Relaxed surfaces of InSbO4 (P2/c)

Miller indices refer to the conventional cell with roughly a = 4.8 Å, b = 5.8 Å, c = 5.2 Å, beta = 91.0°. A slab's termination, or an adsorbate's site, needn't be the most stable one. Unless it was free, the lattice is the bulk crystal's, which may come from another functional.

A (11-1) slab (8 In, 32 O and 8 Sb atoms), relaxed in r2SCAN:
48
Lattice="6.9247 0 0 -3.1628 6.8125 0 0 0 25.8965" pbc="T T F"
O -0.517 4.951 7.23
O 2.289 4.921 7.352
O 4.556 2.732 7.543
O 0.521 2.301 8.115
In 2.587 2.95 8.08
O 2.728 0.629 8.162
Sb 0.92 5.992 8.153
Sb -0.976 3.56 8.517
In 0.693 0.173 8.642
O 5.5 0.259 8.996
O 4.574 4.955 9.325
O 0.418 4.748 9.597
O 2.711 3.001 10.247
O 5.491 2.87 10.396
O 0.829 0.829 10.681
In 5.671 0.856 11.143
Sb 4.117 4.213 11.122
O 3.605 0.393 11.28
O 2.715 5.5 11.479
Sb 2.234 1.689 11.691
In 0.655 5.026 11.686
O -1.419 5.069 12.144
O 0.828 2.999 12.405
O 3.626 2.888 12.585
O 5.863 1.053 13.311
O 1.735 0.942 13.492
O 0.82 5.684 13.752
Sb 0.329 2.251 14.205
In -1.254 5.727 14.211
O 3.611 5.252 14.418
O -1.041 3.547 14.616
In 3.818 3.085 14.753
Sb 2.209 6.54 14.775
O 1.734 3.111 15.215
O 3.998 1.071 15.501
O -0.147 0.939 15.649
O -1.017 6.005 16.3
O 1.751 5.798 16.571
O 3.989 3.682 16.9
In 1.87 3.768 17.255
Sb 3.54 0.381 17.379
O -0.164 3.311 17.735
Sb -1.519 4.761 17.744
In -0.024 0.991 17.817
O 2.043 1.639 17.782
O 4.932 1.208 18.353
O 4.037 5.832 18.545
O -0.082 5.801 18.666

A (10-1) slab (6 In, 24 O and 6 Sb atoms), relaxed in r2SCAN:
36
Lattice="5.7632 0 0 0 6.9247 0 0 0 24.1815" pbc="T T F"
O 2.123 4.096 7.003
O 5.299 4.285 7.52
O 5.303 1.447 7.579
O 2.221 1.254 7.676
Sb 0.89 2.775 7.701
In 1.848 6.042 7.704
O 3.582 6.082 8.892
In 3.919 1.241 9.166
O 0.538 6.113 9.306
Sb 4.837 4.674 9.365
O 0.626 3.292 9.596
O 3.547 3.27 9.697
O 2.222 1.011 10.712
O 5.167 1.038 11.055
In 1.968 3.05 11.226
Sb 0.922 6.591 11.211
O 5.148 5.201 11.286
O 2.177 5.165 11.54
O 3.587 2.958 12.642
O 0.615 2.922 12.896
Sb 4.841 1.532 12.97
In 3.795 5.072 12.956
O 0.596 0.16 13.127
O 3.541 0.187 13.469
O 2.216 4.853 14.484
O 5.137 4.831 14.585
Sb 0.926 3.449 14.816
O 5.225 2.01 14.876
In 1.844 6.881 15.015
O 2.181 2.041 15.289
In 3.915 2.081 16.477
Sb 4.874 5.348 16.481
O 3.542 6.869 16.505
O 0.46 6.676 16.602
O 0.464 3.838 16.662
O 3.64 4.027 17.179
